Relaxed structures from a DFT study of CoCp(CO)2 adsorbed on bare AlN(10-10)

They can include metastable forms and reference structures, such as a clean host or a free molecule. Learned potentials proposed many of the starting structures, and made any amorphous part.

A slab (Al48C7CoH5N48O2), relaxed in r2SCAN+rVV10 with the first 48 atoms held:
111
Lattice="10.556 0 0 -4.6852 8.7729 0 0 0 30" pbc="T T F"
N 8.3 0.931 5.001
N 0.482 2.393 5
N 3.22 3.856 5
N 5.958 5.318 5
N -1.861 6.78 5
N 0.877 8.242 5
Al 1.306 0.851 5.201
Al 4.044 2.313 5.201
Al 6.782 3.775 5.202
Al -1.037 5.237 5.201
Al 1.701 6.699 5.201
Al 4.439 8.161 5.201
Al 6.656 0.716 5.763
N 3.024 0.928 5.84
Al -1.162 2.178 5.763
N 5.762 2.39 5.841
Al 1.576 3.64 5.763
N -2.057 3.853 5.841
Al 4.313 5.102 5.763
N 0.681 5.315 5.84
Al -3.505 6.564 5.763
N 3.419 6.777 5.84
Al -0.767 8.026 5.763
N -4.399 8.239 5.84
N 6.92 0.221 7.64
N -0.898 1.683 7.64
N 1.84 3.146 7.64
N 4.577 4.608 7.64
N -3.241 6.07 7.64
N -0.503 7.532 7.64
Al -0.009 0.019 7.68
Al 2.728 1.482 7.68
Al 5.466 2.944 7.681
Al -2.352 4.406 7.681
Al 0.386 5.868 7.68
Al 3.123 7.33 7.68
Al 5.277 0.003 8.512
N 1.644 0.218 8.535
Al 8.015 1.465 8.512
N 4.381 1.681 8.535
Al 0.197 2.927 8.512
N 7.119 3.143 8.536
Al 2.934 4.389 8.512
N -0.699 4.605 8.535
Al 5.673 5.851 8.512
N 2.038 6.067 8.535
Al -2.146 7.314 8.512
N 4.777 7.529 8.535
Al 1.362 0.746 10.323
N 8.3 0.956 10.328
Al 4.109 2.203 10.333
N 0.474 2.417 10.315
N 3.204 3.871 10.322
Al -0.975 5.122 10.345
N 5.941 5.34 10.337
Al 1.763 6.583 10.349
N -1.874 6.795 10.319
Al 4.498 8.042 10.336
N 0.863 8.261 10.328
Al 6.84 3.664 10.35
Al 6.639 0.751 11.172
N 3.007 0.936 11.192
Al -1.167 2.236 11.189
N 5.745 2.415 11.222
Al 1.543 3.69 11.2
N -2.074 3.885 11.222
Al 4.281 5.123 11.204
N 0.66 5.35 11.212
Al -3.506 6.585 11.198
N 3.413 6.802 11.217
Al -0.789 8.034 11.195
N -4.397 8.262 11.209
N 6.942 0.192 13.009
Al 2.792 1.542 12.96
N -0.882 1.676 13.013
N 1.842 3.147 12.987
N 4.571 4.577 13.048
N -3.217 6.047 13.041
N -0.504 7.488 13.028
Al 5.794 8.768 12.989
Al 5.479 2.91 13.105
Al -2.309 4.357 13.104
Al 0.418 5.801 13.098
Al 3.139 7.278 13.089
Al 5.224 0.084 13.643
Al 7.952 1.586 13.624
Al 5.616 5.948 13.652
N 1.658 0.226 13.758
N 4.383 1.623 13.826
Al 2.866 4.48 13.813
Al 0.185 2.982 13.887
N 7.126 3.121 13.872
N -0.678 4.569 13.886
N 2.049 6.062 13.858
Al -2.127 7.282 13.857
N 4.809 7.511 13.853
C 1.676 0.244 15.129
O 2.897 3.661 15.61
O -2.467 7.933 15.605
C 2.105 2.791 15.814
H 4.595 8.703 15.942
H 8.78 2.635 16.025
Co 0.932 1.661 16.151
C 9.725 0.668 16.6
C -1.062 2.07 16.615
C 0.163 0.375 17.601
C -0.195 2.639 17.595
H -0.109 3.692 17.814
H -4.102 8.174 17.793
C 0.538 1.582 18.219
H 1.291 1.699 18.983

A slab (Al48C7CoH5N48O2), relaxed in r2SCAN+rVV10 with the first 48 atoms held:
111
Lattice="10.556 0 0 -4.6852 8.7729 0 0 0 30" pbc="T T F"
N 8.3 0.931 5.001
N 0.482 2.393 5
N 3.22 3.856 5
N 5.958 5.318 5
N -1.861 6.78 5
N 0.877 8.242 5
Al 1.306 0.851 5.201
Al 4.044 2.313 5.201
Al 6.782 3.775 5.202
Al -1.037 5.237 5.201
Al 1.701 6.699 5.201
Al 4.439 8.161 5.201
Al 6.656 0.716 5.763
N 3.024 0.928 5.84
Al -1.162 2.178 5.763
N 5.762 2.39 5.841
Al 1.576 3.64 5.763
N -2.057 3.853 5.841
Al 4.313 5.102 5.763
N 0.681 5.315 5.84
Al -3.505 6.564 5.763
N 3.419 6.777 5.84
Al -0.767 8.026 5.763
N -4.399 8.239 5.84
N 6.92 0.221 7.64
N -0.898 1.683 7.64
N 1.84 3.146 7.64
N 4.577 4.608 7.64
N -3.241 6.07 7.64
N -0.503 7.532 7.64
Al -0.009 0.019 7.68
Al 2.728 1.482 7.68
Al 5.466 2.944 7.681
Al -2.352 4.406 7.681
Al 0.386 5.868 7.68
Al 3.123 7.33 7.68
Al 5.277 0.003 8.512
N 1.644 0.218 8.535
Al 8.015 1.465 8.512
N 4.381 1.681 8.535
Al 0.197 2.927 8.512
N 7.119 3.143 8.536
Al 2.934 4.389 8.512
N -0.699 4.605 8.535
Al 5.673 5.851 8.512
N 2.038 6.067 8.535
Al -2.146 7.314 8.512
N 4.777 7.529 8.535
Al 1.362 0.741 10.32
N 8.289 0.954 10.334
Al 4.113 2.198 10.331
N 0.467 2.411 10.318
Al 6.847 3.662 10.349
N 3.201 3.871 10.324
Al -0.975 5.126 10.347
N 5.953 5.343 10.33
N -1.865 6.799 10.316
Al 4.491 8.046 10.334
N 0.862 8.26 10.329
Al 1.757 6.587 10.351
Al 6.627 0.741 11.202
N 3.007 0.93 11.181
Al -1.181 2.236 11.194
N 5.752 2.415 11.21
Al 1.53 3.687 11.188
N -2.072 3.892 11.228
Al 4.291 5.138 11.169
N 0.658 5.351 11.227
Al -3.489 6.585 11.195
N 3.406 6.807 11.222
Al -0.777 8.03 11.217
N -4.398 8.253 11.2
Al 2.815 1.536 12.938
N 9.654 1.663 13.006
N 1.846 3.126 12.986
N 4.595 4.589 13.003
N -3.198 6.067 13.043
N -0.515 7.507 13.042
Al 5.775 8.759 12.966
N 6.911 0.194 13.054
Al 5.484 2.91 13.078
Al -2.291 4.361 13.122
Al 0.391 5.803 13.127
Al 3.127 7.295 13.105
Al 7.939 1.591 13.649
Al 2.874 4.493 13.638
Al 5.628 5.96 13.624
Al 5.208 0.088 13.8
N 1.628 0.254 13.786
N 4.373 1.671 13.803
Al 0.204 2.918 13.891
N 7.119 3.137 13.868
N -0.65 4.514 13.908
N 2.056 6.035 13.866
Al -2.145 7.328 13.904
N 4.803 7.509 13.851
C 1.472 0.645 15.094
O 0.86 1.735 15.348
O 0.271 8.416 15.74
C -0.897 8.317 15.963
H 6.782 5.498 16.12
H 5.256 7.738 16.241
Co -2.514 8.087 16.293
C 6.938 6.37 16.744
C 6.127 7.533 16.847
C -2.536 6.513 17.659
H -1.725 5.813 17.783
C -3.856 8.386 17.853
H 0.459 0.587 18.131
C -2.703 7.751 18.356
H -2.025 8.153 19.093

A slab (Al48C7CoH5N48O2), relaxed in r2SCAN+rVV10 with the first 48 atoms held:
111
Lattice="10.556 0 0 -4.6852 8.7729 0 0 0 30" pbc="T T F"
N 8.3 0.931 5.001
N 0.482 2.393 5
N 3.22 3.856 5
N 5.958 5.318 5
N -1.861 6.78 5
N 0.877 8.242 5
Al 1.306 0.851 5.201
Al 4.044 2.313 5.201
Al 6.782 3.775 5.202
Al -1.037 5.237 5.201
Al 1.701 6.699 5.201
Al 4.439 8.161 5.201
Al 6.656 0.716 5.763
N 3.024 0.928 5.84
Al -1.162 2.178 5.763
N 5.762 2.39 5.841
Al 1.576 3.64 5.763
N -2.057 3.853 5.841
Al 4.313 5.102 5.763
N 0.681 5.315 5.84
Al -3.505 6.564 5.763
N 3.419 6.777 5.84
Al -0.767 8.026 5.763
N -4.399 8.239 5.84
N 6.92 0.221 7.64
N -0.898 1.683 7.64
N 1.84 3.146 7.64
N 4.577 4.608 7.64
N -3.241 6.07 7.64
N -0.503 7.532 7.64
Al -0.009 0.019 7.68
Al 2.728 1.482 7.68
Al 5.466 2.944 7.681
Al -2.352 4.406 7.681
Al 0.386 5.868 7.68
Al 3.123 7.33 7.68
Al 5.277 0.003 8.512
N 1.644 0.218 8.535
Al 8.015 1.465 8.512
N 4.381 1.681 8.535
Al 0.197 2.927 8.512
N 7.119 3.143 8.536
Al 2.934 4.389 8.512
N -0.699 4.605 8.535
Al 5.673 5.851 8.512
N 2.038 6.067 8.535
Al -2.146 7.314 8.512
N 4.777 7.529 8.535
Al 1.37 0.751 10.32
N 8.289 0.95 10.318
Al 4.101 2.198 10.345
N 0.469 2.413 10.322
Al 6.838 3.66 10.345
N 3.204 3.88 10.336
Al -0.969 5.126 10.341
N 5.943 5.335 10.316
N -1.862 6.8 10.307
Al 4.486 8.049 10.318
N 0.862 8.266 10.339
Al 1.764 6.591 10.358
Al 6.644 0.758 11.199
N 2.997 0.936 11.233
Al 9.363 2.229 11.196
N 5.735 2.418 11.223
Al 1.535 3.683 11.199
N -2.07 3.884 11.191
Al 4.31 5.135 11.202
N 0.666 5.356 11.23
Al -3.496 6.571 11.177
N 3.425 6.812 11.249
Al -0.794 8.03 11.215
N -4.398 8.249 11.164
Al 5.779 8.762 12.887
N 6.935 0.212 13.03
Al 2.787 1.515 13.034
N 9.634 1.652 12.989
N 1.849 3.13 13.009
N -3.202 6.055 12.951
Al 5.487 2.918 13.097
Al -2.304 4.358 13.056
N 4.597 4.608 13.056
Al 0.386 5.809 13.123
Al 3.118 7.304 13.103
N -0.534 7.508 13.063
Al 5.215 0.103 13.657
Al 2.865 4.512 13.656
Al 7.939 1.596 13.806
N 7.114 3.172 13.841
Al 5.73 5.889 13.777
N 4.851 7.498 13.839
N 1.606 0.219 13.877
N 4.386 1.652 13.874
Al 0.169 2.941 13.867
N -0.672 4.529 13.865
N 2.047 6.06 13.885
Al -2.163 7.23 13.944
C 0.869 0.542 14.979
O 0.656 1.769 15.296
O 8.1 0.914 15.623
H 6.763 4.907 15.553
Co 5.584 7.905 15.689
C 8.886 0.07 15.942
C 6.757 5.944 15.928
C -2.531 6.805 15.88
H -1.68 6.295 16.361
C -3.039 7.96 16.701
H 2.238 0.066 16.926
C 5.937 6.323 17.022
H 5.092 5.772 17.41
C 6.408 7.577 17.51
H 5.998 8.131 18.34
